Relaxed structures from a DFT study of a free-standing (111) film of 10 cation layers cut from polar orthorhombic (Pca21) ZrO2; polar axis c, with 1 × (F⁻ added on the positive face and O replaced by F on the negative face) per 46 Å² cell

They can include metastable forms, forms that only their symmetry keeps from distorting, and reference structures, such as a clean host or a free molecule. Many lattices were held, and may come from another functional. Learned potentials proposed many of the starting structures, and made any amorphous part.

A film (2 F, 79 O and 40 Zr atoms), relaxed in r2SCAN+rVV10:
121
Lattice="7.1749 0 0 3.5716 6.3778 0 0 0 43.3" pbc="T T F"
F 5.814 4.586 7.016
O 0.75 0.293 7.495
O 8.759 5.737 7.481
O 3.669 2.555 7.643
Zr 3.58 4.914 8.145
Zr 5.256 1.304 8.382
Zr 1.838 1.711 8.388
O 6.924 2.578 8.383
Zr 7.213 4.658 8.496
O 3.365 0.301 9.036
O 9.113 3.747 9.164
O 5.044 4.677 9.476
O 6.352 0.003 9.663
O 4.65 2.056 10.323
O 1.584 1.43 10.411
O 7.255 4.632 10.694
Zr 3.483 0.448 11.185
Zr 5.364 3.707 11.289
Zr 8.85 3.38 11.351
Zr 7.184 0.225 11.473
O 3.346 4.491 11.61
O 6.977 2.295 11.991
O 5.479 5.786 12.16
O 5.154 0.177 12.292
O 2.855 2.007 12.534
O 8.202 4.071 13.315
O 5.171 3.442 13.395
O 7.249 0.275 13.725
Zr 7.041 2.461 14.133
Zr 8.951 5.719 14.248
Zr 5.244 5.38 14.329
Zr 3.579 2.259 14.427
O 3.364 0.129 14.48
O 3.365 4.31 14.97
O 5.447 1.429 15.104
O 1.565 2.175 15.23
O 6.429 4.031 15.514
O 4.624 6.075 16.295
O 8.743 5.469 16.354
O 3.644 2.291 16.685
Zr 3.438 4.481 17.107
Zr 1.775 1.365 17.204
Zr 5.24 1.023 17.288
O 6.938 2.141 17.424
Zr 7.148 4.281 17.393
O 6.939 6.33 17.935
O 9.015 3.449 18.067
O 5.136 4.185 18.2
O 9.999 6.05 18.477
O 1.566 1.111 19.316
O 4.628 1.713 19.259
O 7.214 4.308 19.654
Zr 3.437 0.122 20.069
Zr 5.345 3.382 20.173
Zr 8.81 3.04 20.254
O 3.333 4.159 20.386
Zr 3.543 6.299 20.356
O 6.938 1.969 20.902
O 5.41 5.468 21.031
O 8.706 6.202 21.165
O 2.826 1.691 21.441
O 8.199 3.73 22.225
O 5.137 3.129 22.283
O 3.608 6.325 22.619
Zr 7.007 2.139 23.036
Zr 8.914 5.4 23.138
Zr 5.206 5.059 23.217
Zr 3.542 1.939 23.323
O 6.904 6.177 23.351
O 3.334 3.988 23.867
O 5.408 1.109 23.997
O 1.531 1.84 24.129
O 6.397 3.71 24.406
O 8.707 5.149 25.249
O 4.599 5.746 25.189
O 3.607 1.965 25.586
Zr 3.404 4.158 26
Zr 1.739 1.039 26.102
Zr 5.206 0.7 26.188
O 6.905 1.817 26.312
Zr 7.11 3.958 26.286
O 6.905 6.004 26.837
O 1.803 3.129 26.96
O 5.102 3.858 27.097
O 9.974 5.727 27.369
O 1.53 0.792 28.213
O 4.603 1.387 28.157
O 7.175 3.978 28.556
Zr 6.974 6.171 28.97
Zr 1.602 2.715 29.14
Zr 5.305 3.064 29.075
O 3.301 3.833 29.276
Zr 3.506 5.973 29.254
O 6.9 1.644 29.805
O 5.367 5.156 29.929
O 8.673 5.862 30.055
O 2.817 1.375 30.322
O 8.2 3.373 31.125
O 5.122 2.834 31.201
O 3.561 6 31.522
Zr 6.972 1.82 31.924
Zr 8.878 5.057 32.037
Zr 3.51 1.637 32.2
Zr 5.158 4.762 32.163
O 6.875 5.851 32.229
O 3.291 3.651 32.787
O 5.357 0.807 32.879
O 1.512 1.439 33.004
O 6.44 3.394 33.31
O 8.695 4.896 34.124
O 4.547 5.413 34.118
O 3.576 1.679 34.479
Zr 5.099 0.346 34.984
Zr 1.673 0.795 34.959
Zr 3.361 3.796 34.975
Zr 6.931 3.702 35.222
O 6.832 1.371 35.258
O 1.628 2.839 35.738
O 6.824 5.832 35.721
O 5.075 3.434 35.937
F 9.858 5.376 36.284

A film (2 F, 79 O and 40 Zr atoms), relaxed in r2SCAN+rVV10:
121
Lattice="7.1749 0 0 3.5716 6.3778 0 0 0 43.4" pbc="T T F"
F 8.411 3.33 7.014
O 0.987 0.103 7.534
O 8.809 5.836 7.616
O 3.702 2.59 7.797
Zr 3.494 4.934 8.315
Zr 1.792 1.74 8.363
Zr 5.175 1.35 8.548
Zr 7.374 4.58 8.648
O 6.854 2.522 8.652
O 3.386 0.248 9.14
O 9.148 3.777 9.393
O 5.189 4.528 9.373
O 10.02 6.362 9.755
O 1.606 1.435 10.475
O 4.622 2.037 10.485
O 7.293 4.634 10.811
Zr 3.476 0.432 11.272
Zr 5.402 3.714 11.342
Zr 8.895 3.348 11.484
Zr 7.209 0.248 11.582
O 3.41 4.48 11.655
O 6.99 2.3 12.091
O 5.485 5.773 12.233
O 5.177 0.154 12.38
O 2.841 1.983 12.658
O 8.231 4.06 13.429
O 5.19 3.432 13.476
O 7.274 0.271 13.825
Zr 7.056 2.459 14.235
Zr 8.968 5.72 14.341
Zr 5.26 5.363 14.421
Zr 3.598 2.252 14.53
O 3.38 0.116 14.571
O 3.386 4.303 15.065
O 5.465 1.421 15.203
O 1.58 2.171 15.338
O 6.438 4.02 15.613
O 4.645 6.063 16.391
O 8.76 5.459 16.452
O 3.662 2.281 16.783
Zr 3.457 4.472 17.203
Zr 1.791 1.354 17.302
Zr 5.258 1.012 17.389
O 6.955 2.132 17.524
Zr 7.167 4.272 17.491
O 6.957 6.32 18.035
O 9.035 3.44 18.166
O 5.154 4.175 18.299
O 10.02 6.041 18.575
O 1.585 1.101 19.416
O 4.647 1.703 19.358
O 7.232 4.297 19.751
Zr 3.456 0.112 20.17
Zr 5.364 3.372 20.271
Zr 8.83 3.031 20.352
O 3.353 4.15 20.486
Zr 3.563 6.29 20.457
O 6.958 1.96 21.001
O 5.43 5.458 21.131
O 8.727 6.192 21.264
O 2.847 1.682 21.54
O 8.221 3.72 22.324
O 5.157 3.121 22.383
O 3.629 6.315 22.719
Zr 7.028 2.13 23.135
Zr 8.935 5.39 23.239
Zr 5.226 5.049 23.319
Zr 3.563 1.93 23.422
O 6.925 6.167 23.45
O 3.354 3.978 23.969
O 5.429 1.1 24.097
O 1.552 1.83 24.229
O 6.419 3.7 24.507
O 4.621 5.736 25.291
O 8.728 5.14 25.35
O 3.627 1.955 25.687
Zr 3.424 4.149 26.103
Zr 1.759 1.03 26.203
Zr 5.225 0.691 26.289
O 6.925 1.808 26.413
Zr 7.131 3.948 26.388
O 6.926 5.995 26.939
O 1.823 3.12 27.062
O 5.123 3.848 27.198
O 9.995 5.718 27.471
O 1.551 0.784 28.316
O 4.625 1.378 28.26
O 7.195 3.969 28.658
Zr 6.995 6.162 29.073
Zr 1.623 2.706 29.243
Zr 5.326 3.055 29.178
O 3.322 3.824 29.379
Zr 3.526 5.964 29.357
O 6.921 1.636 29.909
O 5.388 5.147 30.032
O 8.694 5.854 30.158
O 2.839 1.367 30.425
O 8.223 3.365 31.229
O 5.144 2.827 31.304
O 3.583 5.992 31.627
Zr 6.995 1.813 32.028
Zr 8.9 5.049 32.142
Zr 3.532 1.629 32.302
Zr 5.18 4.754 32.267
O 6.897 5.843 32.333
O 3.314 3.643 32.892
O 5.379 0.799 32.983
O 1.535 1.432 33.109
O 6.462 3.386 33.415
O 8.717 4.888 34.228
O 4.571 5.406 34.223
O 3.6 1.671 34.583
Zr 5.123 0.339 35.087
Zr 1.697 0.788 35.065
Zr 3.386 3.789 35.081
Zr 6.955 3.695 35.326
O 6.856 1.364 35.364
O 1.653 2.832 35.844
O 6.847 5.825 35.826
O 5.099 3.427 36.043
F 9.882 5.369 36.386
